Relaxed structures from a DFT study of the etch step (*C)3Si(OH) + HF(g) + HF(g) → (*C)2SiF(OH) + *CH + HF(g) (HF breaking the Si-C back bond, with a second HF as the proton's relay) on 4H-SiC(0001), with one OH on each top Si atom

They can include metastable forms, forms that only their symmetry keeps from distorting, and reference structures, such as a clean host or a free molecule. Many lattices were held, and may come from another functional. Learned potentials proposed many of the starting structures, and made any amorphous part.

A slab (48 C, 2 F, 26 H, 12 O and 48 Si atoms), relaxed in r2SCAN+rVV10 with the first 36 atoms held:
136
Lattice="10.6518 0 0 -5.3259 9.2248 0 0 0 27.5" pbc="T T F"
H 0 0 6
H 5.326 0 6
H 2.663 1.538 6
H 7.989 1.538 6
H 0 3.075 6
H 5.326 3.075 6
H -2.663 4.613 6
H 2.663 4.613 6
H 0 6.15 6
H 5.326 6.15 6
H -2.663 7.688 6
H 2.663 7.688 6
C 0 0 7.098
C 5.326 0 7.098
C 2.663 1.537 7.098
C 7.989 1.537 7.098
C 0 3.075 7.098
C 5.326 3.075 7.098
C -2.663 4.612 7.098
C 2.663 4.612 7.098
C 0 6.15 7.098
C 5.326 6.15 7.098
C -2.663 7.687 7.098
C 2.663 7.687 7.098
Si 3.551 0 7.729
Si 8.877 0 7.729
Si 0.888 1.537 7.729
Si 6.214 1.537 7.729
Si -1.775 3.075 7.729
Si 3.551 3.075 7.729
Si 0.888 4.612 7.729
Si 6.213 4.612 7.729
Si -1.775 6.15 7.729
Si 3.551 6.15 7.729
Si -4.438 7.687 7.729
Si 0.888 7.687 7.729
C 8.876 0.001 9.614
C 0.887 1.539 9.614
C 6.214 1.537 9.614
C -1.776 3.077 9.617
C 3.551 3.075 9.613
C 0.887 4.612 9.616
C 6.216 4.612 9.616
C -1.776 6.15 9.616
C 3.553 6.15 9.615
C -4.439 7.688 9.616
C 0.888 7.686 9.614
C -1.776 9.223 9.616
Si -0.001 0.003 10.244
Si 2.663 1.538 10.24
Si 7.99 1.539 10.244
Si -0.002 3.075 10.246
Si 5.326 3.074 10.242
Si 2.663 4.613 10.241
Si 0 6.149 10.244
Si 5.33 6.149 10.246
Si -2.665 7.684 10.247
Si 2.664 7.687 10.24
Si 0 9.224 10.242
Si -2.662 4.614 10.25
C -0.002 0.004 12.125
C 2.663 1.538 12.119
C 7.991 1.54 12.126
C -0.002 3.075 12.131
C 5.325 3.073 12.122
C -2.661 4.614 12.139
C 2.663 4.614 12.121
C 0 6.15 12.128
C 5.332 6.147 12.13
C -2.667 7.683 12.133
C 2.665 7.687 12.119
C 0.001 9.223 12.121
Si 1.774 0.003 12.757
Si 7.104 0.001 12.752
Si -0.889 1.539 12.774
Si 4.438 1.534 12.755
Si 1.777 3.075 12.753
Si 7.099 3.075 12.763
Si -0.884 4.613 12.771
Si 4.438 4.609 12.754
Si -3.55 6.146 12.784
Si 1.777 6.153 12.758
Si -0.89 7.688 12.757
Si 4.44 7.688 12.754
C 1.776 0.007 14.639
C 4.44 1.527 14.645
C 1.782 3.077 14.635
C 7.097 3.078 14.647
C 4.438 4.606 14.639
C -0.893 7.687 14.648
C 4.445 7.687 14.634
C 1.781 9.223 14.634
C 9.76 1.541 14.681
C -0.88 4.613 14.671
C 7.102 6.145 14.71
C 1.776 6.155 14.652
Si 2.67 4.613 15.244
Si 0.007 9.215 15.243
Si 2.669 1.542 15.253
Si 7.969 1.535 15.265
Si 0.022 3.078 15.276
Si 5.327 3.065 15.266
Si 7.999 4.59 15.302
Si 5.312 6.144 15.254
Si 0 6.156 15.255
Si -2.666 7.702 15.27
Si 2.674 7.691 15.257
Si -5.321 9.223 15.267
O 7.847 1.452 16.91
O 2.733 1.574 16.904
O 5.371 3.022 16.907
O 0.265 3.089 16.902
O -2.509 4.366 16.912
O 2.837 4.646 16.895
O 5.239 6.124 16.923
O 0.027 6.201 16.924
O -2.745 7.693 16.918
O 2.658 7.654 16.903
O -0.021 9.067 16.896
O 5.304 9.222 16.914
H 4.383 5.763 17.231
H 5.934 0.434 17.341
H 1.915 1.914 17.305
H 7.81 2.325 17.334
H 4.51 2.857 17.321
H 0.269 7.09 17.25
H 3.201 8.338 17.323
H -4.7 8.625 17.318
H 2.015 4.712 17.401
H -2.163 8.321 17.371
H -0.399 3.402 17.539
H 7.733 4.888 17.639
H 6.214 5.916 18.086
H -0.419 5.321 18.181
F 6.847 5.658 18.772
F -0.515 4.71 18.911

A slab (48 C, 2 F, 26 H, 12 O and 48 Si atoms), relaxed in r2SCAN+rVV10 with the first 36 atoms held:
136
Lattice="10.6518 0 0 -5.3259 9.2248 0 0 0 27.5" pbc="T T F"
H 0 0 6
H 5.326 0 6
H 2.663 1.538 6
H 7.989 1.538 6
H 0 3.075 6
H 5.326 3.075 6
H -2.663 4.613 6
H 2.663 4.613 6
H 0 6.15 6
H 5.326 6.15 6
H -2.663 7.688 6
H 2.663 7.688 6
C 0 0 7.098
C 5.326 0 7.098
C 2.663 1.537 7.098
C 7.989 1.537 7.098
C 0 3.075 7.098
C 5.326 3.075 7.098
C -2.663 4.612 7.098
C 2.663 4.612 7.098
C 0 6.15 7.098
C 5.326 6.15 7.098
C -2.663 7.687 7.098
C 2.663 7.687 7.098
Si 3.551 0 7.729
Si 8.877 0 7.729
Si 0.888 1.537 7.729
Si 6.214 1.537 7.729
Si -1.775 3.075 7.729
Si 3.551 3.075 7.729
Si 0.888 4.612 7.729
Si 6.213 4.612 7.729
Si -1.775 6.15 7.729
Si 3.551 6.15 7.729
Si -4.438 7.687 7.729
Si 0.888 7.687 7.729
C 8.878 0.001 9.611
C 0.889 1.539 9.612
C 6.213 1.538 9.613
C -1.776 3.077 9.617
C 3.55 3.074 9.611
C 0.887 4.614 9.612
C 6.215 4.613 9.618
C -1.777 6.15 9.618
C 3.555 6.15 9.617
C -4.439 7.689 9.619
C 0.888 7.689 9.611
C -1.778 9.218 9.621
Si 0 0.006 10.245
Si 5.326 0.001 10.246
Si 2.665 1.535 10.243
Si 7.99 1.536 10.242
Si 0.001 3.075 10.241
Si 5.323 3.074 10.243
Si -2.663 4.615 10.246
Si 2.663 4.612 10.24
Si 0.001 6.154 10.242
Si 5.332 6.151 10.248
Si 2.663 7.688 10.239
Si -2.668 7.679 10.257
C 0 0.01 12.123
C 5.326 0.003 12.123
C 2.668 1.533 12.118
C 7.991 1.536 12.118
C 0.003 3.076 12.117
C 5.322 3.079 12.121
C -2.659 4.61 12.143
C 2.662 4.613 12.114
C 0 6.159 12.119
C 5.333 6.152 12.146
C 2.663 7.687 12.113
C -2.675 7.669 12.163
Si 1.781 3.071 12.749
Si 7.096 3.063 12.749
Si 1.772 0.007 12.77
Si -0.888 1.546 12.771
Si 4.441 1.54 12.77
Si -0.866 4.616 12.751
Si 4.429 4.613 12.758
Si 7.097 6.122 12.773
Si 1.776 6.151 12.757
Si -0.886 7.696 12.769
Si 4.432 7.704 12.751
Si 1.778 9.223 12.757
C 1.771 0.024 14.642
C 7.107 0.001 14.636
C 1.792 3.071 14.618
C 7.096 3.064 14.619
C -0.838 4.621 14.633
C 4.426 4.634 14.638
C 1.77 6.152 14.641
C -0.886 7.715 14.644
C 4.414 7.73 14.62
C -0.89 1.561 14.671
C 4.451 1.556 14.663
C -3.549 6.173 14.766
Si -0.004 0.022 15.283
Si 5.343 0.014 15.277
Si 2.676 1.548 15.276
Si 7.974 1.523 15.276
Si 0.048 3.077 15.27
Si 5.329 3.104 15.277
Si -2.543 4.453 15.276
Si 2.651 4.606 15.257
Si 0 6.182 15.266
Si 5.188 6.204 15.278
Si 2.643 7.697 15.268
Si -2.633 7.778 15.321
H 7.03 5.841 15.832
O 0.008 0.075 16.915
O 7.807 1.488 16.904
O 2.748 1.565 16.903
O 0.262 3.129 16.885
O 5.419 3.178 16.905
O -2.47 4.325 16.876
O 2.73 4.575 16.898
O -0.06 6.256 16.918
O 5.132 6.347 16.89
O 2.614 7.723 16.899
O -2.649 7.823 16.927
O 0.063 9.073 16.909
H -0.009 7.187 17.229
H 6.13 0.316 17.331
H 7.775 2.365 17.322
H 1.98 4.106 17.307
H 3.014 6.96 17.341
H 2.006 1.162 17.376
H 4.584 3.364 17.361
H 5.247 8.443 17.356
H -0.396 3.447 17.528
H 5.853 6.048 17.55
H 7.729 4.947 17.595
H -2.931 7.097 17.55
H -0.332 5.33 18.192
F 7.084 5.896 18.284
F -0.428 4.69 18.896

A slab (48 C, 2 F, 26 H, 12 O and 48 Si atoms), relaxed in r2SCAN+rVV10 with the first 36 atoms held:
136
Lattice="10.6518 0 0 -5.3259 9.2248 0 0 0 27.5" pbc="T T F"
H 0 0 6
H 5.326 0 6
H 2.663 1.538 6
H 7.989 1.538 6
H 0 3.075 6
H 5.326 3.075 6
H -2.663 4.613 6
H 2.663 4.613 6
H 0 6.15 6
H 5.326 6.15 6
H -2.663 7.688 6
H 2.663 7.688 6
C 0 0 7.098
C 5.326 0 7.098
C 2.663 1.537 7.098
C 7.989 1.537 7.098
C 0 3.075 7.098
C 5.326 3.075 7.098
C -2.663 4.612 7.098
C 2.663 4.612 7.098
C 0 6.15 7.098
C 5.326 6.15 7.098
C -2.663 7.687 7.098
C 2.663 7.687 7.098
Si 3.551 0 7.729
Si 8.877 0 7.729
Si 0.888 1.537 7.729
Si 6.214 1.537 7.729
Si -1.775 3.075 7.729
Si 3.551 3.075 7.729
Si 0.888 4.612 7.729
Si 6.213 4.612 7.729
Si -1.775 6.15 7.729
Si 3.551 6.15 7.729
Si -4.438 7.687 7.729
Si 0.888 7.687 7.729
C 8.879 0.002 9.612
C 0.888 1.539 9.613
C 6.214 1.536 9.613
C -1.777 3.078 9.617
C 3.55 3.074 9.611
C 0.886 4.613 9.613
C 6.215 4.612 9.618
C 3.555 6.15 9.615
C -1.777 6.151 9.619
C -4.438 7.688 9.62
C 0.888 7.687 9.611
C -1.778 9.219 9.621
Si 0.001 0.006 10.245
Si 2.663 1.537 10.244
Si 7.991 1.538 10.242
Si -0.001 3.075 10.244
Si 5.324 3.071 10.24
Si -2.663 4.615 10.25
Si 2.662 4.612 10.238
Si 5.331 6.149 10.246
Si 0 6.152 10.244
Si 2.664 7.689 10.236
Si 0 9.223 10.244
Si -2.667 7.682 10.257
C 0.002 0.009 12.126
C 2.665 1.537 12.12
C 7.993 1.539 12.12
C -0.001 3.074 12.122
C 5.323 3.071 12.118
C -2.661 4.613 12.147
C 2.66 4.615 12.111
C 5.331 6.147 12.141
C 0 6.154 12.124
C 2.666 7.691 12.109
C -0.001 9.222 12.121
C -2.673 7.675 12.162
Si 4.428 4.602 12.748
Si 4.436 7.7 12.747
Si 1.774 0.011 12.773
Si 7.104 0.002 12.751
Si -0.887 1.543 12.778
Si 4.438 1.533 12.763
Si 1.776 3.077 12.753
Si 7.095 3.065 12.755
Si -0.87 4.611 12.763
Si 7.096 6.132 12.771
Si 1.78 6.158 12.751
Si -0.884 7.691 12.771
C 7.111 0.007 14.626
C 4.447 1.535 14.649
C 1.781 3.089 14.624
C 7.093 3.069 14.63
C 4.422 4.604 14.625
C 1.781 6.172 14.63
C 4.433 7.716 14.619
C 1.781 0.033 14.656
C -0.886 1.549 14.681
C -0.848 4.616 14.65
C -3.537 6.172 14.741
C -0.88 7.704 14.656
Si 5.188 6.163 15.245
Si 0.01 0.012 15.286
Si 5.351 0.005 15.271
Si 7.977 1.529 15.272
Si 2.677 1.576 15.271
Si 0.036 3.078 15.303
Si 5.321 3.073 15.278
Si -2.576 4.493 15.275
Si 2.648 4.628 15.257
Si 0.018 6.172 15.261
Si 2.663 7.705 15.261
Si -2.626 7.779 15.311
H 6.966 5.929 15.835
O 7.836 1.468 16.906
O 2.759 1.679 16.906
O 0.21 3.042 16.913
O 5.298 3.069 16.914
O 7.967 4.375 16.872
O 2.761 4.674 16.892
O 0.054 6.124 16.894
O 5.318 6.152 16.874
O 2.684 7.669 16.895
O -2.783 7.833 16.917
O 0.055 9.097 16.906
O 5.303 9.182 16.922
H 6.12 0.347 17.322
H 1.975 2.09 17.312
H 7.85 2.336 17.345
H 4.492 2.665 17.283
H 4.864 5.429 17.333
H 0.096 6.986 17.342
H 3.416 8.147 17.315
H -4.596 8.705 17.317
H 2.019 5.096 17.352
H -0.215 3.58 17.625
H -2.485 5.093 17.603
H -2.47 7.16 17.599
F -2.187 6.019 18.557
H -1.176 5.094 18.918
F -0.56 4.33 19.038

A slab (48 C, 2 F, 26 H, 12 O and 48 Si atoms), relaxed in r2SCAN+rVV10 with the first 36 atoms held:
136
Lattice="10.6518 0 0 -5.3259 9.2248 0 0 0 27.5" pbc="T T F"
H 0 0 6
H 5.326 0 6
H 2.663 1.538 6
H 7.989 1.538 6
H 0 3.075 6
H 5.326 3.075 6
H -2.663 4.613 6
H 2.663 4.613 6
H 0 6.15 6
H 5.326 6.15 6
H -2.663 7.688 6
H 2.663 7.688 6
C 0 0 7.098
C 5.326 0 7.098
C 2.663 1.537 7.098
C 7.989 1.537 7.098
C 0 3.075 7.098
C 5.326 3.075 7.098
C -2.663 4.612 7.098
C 2.663 4.612 7.098
C 0 6.15 7.098
C 5.326 6.15 7.098
C -2.663 7.687 7.098
C 2.663 7.687 7.098
Si 3.551 0 7.729
Si 8.877 0 7.729
Si 0.888 1.537 7.729
Si 6.214 1.537 7.729
Si -1.775 3.075 7.729
Si 3.551 3.075 7.729
Si 0.888 4.612 7.729
Si 6.213 4.612 7.729
Si -1.775 6.15 7.729
Si 3.551 6.15 7.729
Si -4.438 7.687 7.729
Si 0.888 7.687 7.729
C 8.876 0.002 9.612
C 0.887 1.538 9.612
C 6.214 1.537 9.613
C -1.777 3.079 9.618
C 3.552 3.074 9.611
C 0.888 4.612 9.613
C 6.216 4.613 9.62
C -1.777 6.149 9.62
C 3.556 6.151 9.617
C -4.439 7.688 9.62
C 0.888 7.686 9.612
C -1.778 9.219 9.617
Si -0.003 0.005 10.245
Si 2.663 1.537 10.238
Si 7.99 1.539 10.244
Si -0.001 3.074 10.244
Si 5.327 3.073 10.243
Si 2.664 4.613 10.238
Si 0.002 6.148 10.243
Si 2.664 7.688 10.239
Si 0 9.224 10.239
Si -2.663 4.614 10.254
Si 5.331 6.151 10.251
Si -2.667 7.682 10.252
C -0.004 0.006 12.126
C 5.324 0 12.112
C 2.664 1.537 12.111
C 7.99 1.541 12.123
C -0.002 3.073 12.122
C 5.327 3.075 12.123
C 2.664 4.615 12.112
C 0.001 6.149 12.123
C 5.335 6.15 12.149
C 2.664 7.689 12.113
C -2.662 4.612 12.156
C -2.669 7.677 12.153
Si 7.1 0.003 12.749
Si 1.776 3.077 12.745
Si 1.77 0.012 12.759
Si 4.437 1.536 12.753
Si 9.761 1.541 12.779
Si 7.097 3.063 12.771
Si -0.872 4.608 12.769
Si 4.431 4.606 12.756
Si 7.103 6.138 12.772
Si 1.78 6.153 12.755
Si -0.877 7.689 12.758
Si 4.431 7.698 12.759
C 1.773 0.031 14.634
C 7.095 0.006 14.618
C 4.442 1.541 14.635
C 1.785 3.082 14.611
C 4.427 4.606 14.638
C 1.78 6.157 14.633
C -0.87 7.696 14.636
C 4.417 7.709 14.639
C 9.761 1.541 14.679
C 7.097 3.062 14.661
C -0.851 4.603 14.66
C -3.552 6.185 14.741
Si 5.336 0.008 15.247
Si -0.001 0.005 15.286
Si 7.979 1.505 15.303
Si 2.673 1.566 15.251
Si 0.048 3.053 15.296
Si 5.319 3.073 15.283
Si -2.573 4.494 15.288
Si 2.65 4.612 15.258
Si 0.017 6.155 15.276
Si 5.201 6.165 15.258
Si 2.633 7.699 15.264
Si -2.615 7.785 15.262
H 7.09 5.979 15.856
O 10.62 0.02 16.918
O 7.844 1.308 16.91
O 2.754 1.6 16.892
O 0.281 3.027 16.9
O 5.29 3.076 16.922
O 7.896 4.517 16.877
O 2.743 4.595 16.89
O 0.011 6.075 16.905
O 5.279 6.226 16.888
O -2.678 7.699 16.892
O 2.539 7.661 16.897
O -0.066 9.129 16.89
H 1.921 1.908 17.293
H 4.421 2.827 17.283
H 1.889 4.525 17.344
H 2.743 8.518 17.309
H 5.821 0.546 17.354
H 5.182 5.396 17.378
H 0.512 6.77 17.357
H -2 8.197 17.372
H 5.631 8.46 17.372
H 8.361 1.831 17.61
H -0.418 2.776 17.607
H -2.216 4.824 17.657
F -1.396 2.468 18.598
H -1.556 3.751 19.021
F -1.65 4.745 19.119

A slab (48 C, 2 F, 26 H, 12 O and 48 Si atoms), relaxed in r2SCAN+rVV10 with the first 36 atoms held:
136
Lattice="10.6518 0 0 -5.3259 9.2248 0 0 0 27.5" pbc="T T F"
H 0 0 6
H 5.326 0 6
H 2.663 1.538 6
H 7.989 1.538 6
H 0 3.075 6
H 5.326 3.075 6
H -2.663 4.613 6
H 2.663 4.613 6
H 0 6.15 6
H 5.326 6.15 6
H -2.663 7.688 6
H 2.663 7.688 6
C 0 0 7.098
C 5.326 0 7.098
C 2.663 1.537 7.098
C 7.989 1.537 7.098
C 0 3.075 7.098
C 5.326 3.075 7.098
C -2.663 4.612 7.098
C 2.663 4.612 7.098
C 0 6.15 7.098
C 5.326 6.15 7.098
C -2.663 7.687 7.098
C 2.663 7.687 7.098
Si 3.551 0 7.729
Si 8.877 0 7.729
Si 0.888 1.537 7.729
Si 6.214 1.537 7.729
Si -1.775 3.075 7.729
Si 3.551 3.075 7.729
Si 0.888 4.612 7.729
Si 6.213 4.612 7.729
Si -1.775 6.15 7.729
Si 3.551 6.15 7.729
Si -4.438 7.687 7.729
Si 0.888 7.687 7.729
C 3.553 0.003 9.607
C 8.876 0.001 9.616
C 0.887 1.538 9.617
C 6.216 1.537 9.618
C -1.776 3.076 9.62
C 3.556 3.075 9.617
C 0.888 4.609 9.617
C 6.215 4.613 9.619
C -1.775 6.148 9.617
C 3.546 6.15 9.608
C -4.439 7.689 9.612
C 0.884 7.684 9.616
Si -0.001 0.001 10.247
Si 5.325 -0.001 10.242
Si 2.665 1.537 10.241
Si 2.666 4.611 10.243
Si 0 6.144 10.249
Si 5.317 6.152 10.232
Si -2.658 7.694 10.23
Si 2.66 7.687 10.241
Si 7.991 1.538 10.252
Si -0.002 3.074 10.25
Si 5.332 3.074 10.252
Si -2.662 4.611 10.252
C 0 -0.001 12.129
C 2.667 1.534 12.116
C 7.994 1.539 12.139
C -0.003 3.073 12.136
C 5.339 3.075 12.144
C 2.67 4.61 12.12
C 0.001 6.139 12.137
C 5.31 6.157 12.105
C -2.653 7.699 12.103
C 2.656 7.687 12.118
C -0.003 9.223 12.119
C -2.666 4.621 12.154
Si -3.568 6.189 12.693
Si -0.882 1.533 12.782
Si 4.44 1.535 12.763
Si 1.783 3.069 12.751
Si 7.114 3.07 12.788
Si -0.887 4.606 12.783
Si 4.443 4.615 12.765
Si 1.782 6.143 12.763
Si -0.882 7.682 12.761
Si 4.424 7.693 12.759
Si -3.547 9.223 12.757
Si 1.768 9.222 12.757
C 4.449 1.535 14.645
C 1.809 3.05 14.619
C 1.796 6.127 14.645
C 7.007 6.248 14.577
C -0.872 7.661 14.646
C 4.392 7.711 14.649
C -3.538 9.189 14.638
C 1.751 9.209 14.63
C -0.873 1.524 14.683
C 7.131 3.039 14.715
C -0.832 4.585 14.7
C 4.462 4.621 14.661
H 6.958 5.146 14.662
Si 2.681 1.509 15.263
Si 7.998 1.453 15.316
Si 0.086 3.019 15.301
Si 5.323 3.067 15.309
Si 2.683 4.585 15.267
Si 0.042 6.145 15.299
Si 5.246 6.213 15.283
Si -2.627 7.676 15.291
Si 2.625 7.683 15.271
Si -5.314 9.207 15.284
Si -0.012 9.214 15.262
Si -2.449 4.345 15.472
O 0.002 0.016 16.92
O 7.883 1.277 16.923
O 2.747 1.491 16.899
O 0.29 3.021 16.908
O 5.315 3.05 16.944
O 2.768 4.51 16.904
O 0.045 6.081 16.927
O 5.353 6.301 16.91
O -2.666 7.586 16.916
O 2.515 7.644 16.906
O -0.119 9.13 16.901
O 7.881 4.61 16.988
H 1.882 1.553 17.331
H 4.471 3.345 17.329
H 1.944 4.212 17.324
H 6.034 5.753 17.328
H 2.595 8.527 17.31
H 5.381 0.736 17.369
H 0.7 6.652 17.359
H -1.937 8.048 17.358
H 5.514 8.392 17.35
H 8.406 1.772 17.626
H -0.383 2.747 17.623
H -2.205 4.815 17.813
F -1.352 2.44 18.643
H -1.511 3.672 19.041
F -1.624 4.688 19.139

A slab (48 C, 2 F, 26 H, 12 O and 48 Si atoms), relaxed in r2SCAN+rVV10 with the first 36 atoms held:
136
Lattice="10.6518 0 0 -5.3259 9.2248 0 0 0 27.5" pbc="T T F"
H 0 0 6
H 5.326 0 6
H 2.663 1.538 6
H 7.989 1.538 6
H 0 3.075 6
H 5.326 3.075 6
H -2.663 4.613 6
H 2.663 4.613 6
H 0 6.15 6
H 5.326 6.15 6
H -2.663 7.688 6
H 2.663 7.688 6
C 0 0 7.098
C 5.326 0 7.098
C 2.663 1.537 7.098
C 7.989 1.537 7.098
C 0 3.075 7.098
C 5.326 3.075 7.098
C -2.663 4.612 7.098
C 2.663 4.612 7.098
C 0 6.15 7.098
C 5.326 6.15 7.098
C -2.663 7.687 7.098
C 2.663 7.687 7.098
Si 3.551 0 7.729
Si 8.877 0 7.729
Si 0.888 1.537 7.729
Si 6.214 1.537 7.729
Si -1.775 3.075 7.729
Si 3.551 3.075 7.729
Si 0.888 4.612 7.729
Si 6.213 4.612 7.729
Si -1.775 6.15 7.729
Si 3.551 6.15 7.729
Si -4.438 7.687 7.729
Si 0.888 7.687 7.729
C 3.554 0.005 9.6
C 8.872 0.003 9.62
C 0.886 1.541 9.619
C 6.22 1.536 9.62
C -1.777 3.078 9.628
C 3.562 3.075 9.616
C 0.888 4.605 9.619
C 6.217 4.613 9.62
C -1.777 6.146 9.62
C 3.545 6.15 9.601
C -4.441 7.692 9.609
C 0.882 7.679 9.616
Si 10.648 0.004 10.245
Si 2.668 1.539 10.233
Si 2.668 4.61 10.236
Si 5.315 6.153 10.224
Si -2.659 7.697 10.221
Si 2.659 7.684 10.236
Si -0.001 9.223 10.235
Si 7.991 1.543 10.266
Si -0.005 3.075 10.263
Si 5.34 3.073 10.256
Si -2.663 4.611 10.268
Si -0.004 6.135 10.253
C 10.647 0.002 12.128
C 2.673 1.54 12.105
C 5.351 3.072 12.149
C 2.675 4.607 12.111
C -0.006 6.123 12.144
C 5.303 6.158 12.09
C -2.655 7.71 12.086
C 2.654 7.68 12.109
C -0.003 9.22 12.108
C 7.993 1.544 12.166
C -0.008 3.075 12.16
C 7.978 4.628 12.181
Si 1.777 0.013 12.736
Si 1.789 3.071 12.743
Si -3.583 6.207 12.688
Si -0.882 7.676 12.738
Si 4.423 7.689 12.75
Si 1.767 9.211 12.743
Si -0.881 1.53 12.806
Si 4.447 1.535 12.753
Si 7.118 3.083 12.843
Si -0.904 4.599 12.837
Si 4.451 4.61 12.751
Si 1.778 6.132 12.751
C -3.65 6.328 14.544
C 1.78 0.021 14.617
C 4.466 1.523 14.637
C 1.838 3.054 14.607
C 4.48 4.604 14.637
C 1.787 6.097 14.628
C -0.878 7.649 14.619
C 4.405 7.689 14.639
C 1.749 9.16 14.607
C -0.869 1.516 14.726
H 7.533 5.39 14.665
C 7.136 3.021 14.796
C -0.859 4.553 14.78
Si 2.703 1.524 15.243
Si 2.711 4.584 15.246
Si 5.284 6.177 15.247
Si 2.63 7.633 15.248
Si -2.645 7.742 15.196
Si -0.014 9.187 15.234
Si 7.975 1.387 15.316
Si 0.132 3.026 15.318
Si 5.336 3.061 15.301
Si 0.028 6.123 15.294
Si 5.336 9.194 15.281
Si -2.39 4.162 15.792
O 7.745 0.949 16.911
O 2.794 1.483 16.882
O 0.563 3.058 16.932
O 5.325 3.081 16.95
F 8.804 3.066 16.884
O 2.843 4.511 16.884
O 0.056 6.114 16.93
O 5.286 6.309 16.885
O 2.483 7.547 16.882
O -2.643 7.659 16.857
O -0.178 9.083 16.876
O 5.328 9.201 16.923
O -2.843 5.128 17.04
H -2.766 6.125 17.03
H -1.872 8.117 17.244
H 5.287 0.693 17.345
H 1.939 1.62 17.317
H 4.454 3.339 17.304
H 2.036 4.13 17.274
H 0.796 6.632 17.299
H 5.444 8.322 17.32
H 2.495 8.449 17.258
H 5.725 5.592 17.362
H 8.17 1.493 17.577
H -0.091 3.309 17.601
H -1.77 4.706 18.39
F -1.153 4.347 19.013

A slab (48 C, 2 F, 26 H, 12 O and 48 Si atoms), relaxed in r2SCAN+rVV10 with the first 36 atoms held:
136
Lattice="10.6518 0 0 -5.3259 9.2248 0 0 0 27.5" pbc="T T F"
H 0 0 6
H 5.326 0 6
H 2.663 1.538 6
H 7.989 1.538 6
H 0 3.075 6
H 5.326 3.075 6
H -2.663 4.613 6
H 2.663 4.613 6
H 0 6.15 6
H 5.326 6.15 6
H -2.663 7.688 6
H 2.663 7.688 6
C 0 0 7.098
C 5.326 0 7.098
C 2.663 1.537 7.098
C 7.989 1.537 7.098
C 0 3.075 7.098
C 5.326 3.075 7.098
C -2.663 4.612 7.098
C 2.663 4.612 7.098
C 0 6.15 7.098
C 5.326 6.15 7.098
C -2.663 7.687 7.098
C 2.663 7.687 7.098
Si 3.551 0 7.729
Si 8.877 0 7.729
Si 0.888 1.537 7.729
Si 6.214 1.537 7.729
Si -1.775 3.075 7.729
Si 3.551 3.075 7.729
Si 0.888 4.612 7.729
Si 6.213 4.612 7.729
Si -1.775 6.15 7.729
Si 3.551 6.15 7.729
Si -4.438 7.687 7.729
Si 0.888 7.687 7.729
C 3.551 0 9.614
C 8.876 0 9.616
C 0.888 1.539 9.614
C 6.214 1.538 9.616
C -1.776 3.075 9.616
C 3.552 3.075 9.615
C 0.888 4.614 9.615
C 6.214 4.614 9.616
C -1.776 6.148 9.616
C 3.551 6.15 9.614
C -4.438 7.689 9.615
C 0.887 7.687 9.616
Si 0 0.002 10.244
Si 5.326 0 10.244
Si 2.663 1.537 10.241
Si 7.989 1.537 10.246
Si -0.001 3.077 10.244
Si 5.328 3.076 10.244
Si -2.663 4.611 10.248
Si 2.663 4.612 10.242
Si -0.001 6.15 10.246
Si 5.326 6.153 10.242
Si -2.662 7.687 10.243
Si 2.663 7.686 10.243
C 0 0.005 12.125
C 5.326 0.001 12.126
C 2.664 1.535 12.121
C 7.989 1.536 12.131
C 0.001 3.079 12.125
C 5.328 3.078 12.128
C 2.664 4.611 12.122
C 7.989 4.609 12.133
C -0.001 6.151 12.13
C 5.326 6.156 12.123
C -2.661 7.686 12.124
C 2.663 7.684 12.124
Si -0.885 1.544 12.763
Si 4.438 1.54 12.756
Si 1.777 3.072 12.756
Si 7.102 3.072 12.772
Si -0.886 4.613 12.769
Si 4.439 4.619 12.754
Si 1.775 6.145 12.76
Si -3.551 6.15 12.757
Si -0.888 7.69 12.765
Si 4.438 7.694 12.759
Si -3.551 9.223 12.757
Si 1.775 9.219 12.76
C 4.446 1.547 14.646
C 1.783 3.066 14.639
C 4.447 4.628 14.644
C 1.782 6.136 14.649
C -3.547 6.151 14.642
C -3.546 9.22 14.644
C 1.782 9.208 14.647
C -0.88 1.552 14.655
C 7.108 3.066 14.68
C -0.883 4.616 14.664
C -0.881 7.696 14.66
C 4.443 7.702 14.652
Si 5.331 3.088 15.248
Si 2.676 4.596 15.249
Si 0.014 0.017 15.26
Si 5.342 0.013 15.263
Si 2.675 1.529 15.255
Si 8.005 1.513 15.263
Si 0.02 3.085 15.281
Si -2.653 4.623 15.269
Si 0.014 6.157 15.269
Si 5.34 6.169 15.252
Si -2.652 7.688 15.261
Si 2.675 7.669 15.262
O 0.137 0.053 16.91
O 5.476 0.099 16.907
O 8.121 1.414 16.906
O 2.797 1.481 16.901
O 0.231 3.104 16.906
O 5.307 3.165 16.919
O 2.802 4.514 16.9
O -2.565 4.671 16.911
O 0.169 6.204 16.911
O 5.462 6.199 16.904
O 2.78 7.592 16.91
O -2.548 7.677 16.908
H 4.453 3.523 17.242
H 7.362 0.985 17.333
H 1.953 1.3 17.342
H 1.991 4.174 17.316
H 4.647 6.483 17.348
H 1.975 7.243 17.327
H 4.652 0.35 17.354
H 9.981 0.357 17.355
H 7.31 5.038 17.357
H -0.663 6.292 17.398
H -3.404 7.699 17.359
H -0.503 3.146 17.555
H 6.236 3.013 18.091
F 6.739 2.957 18.928
H 8.339 3.013 18.885
F -1.373 3.04 19.035
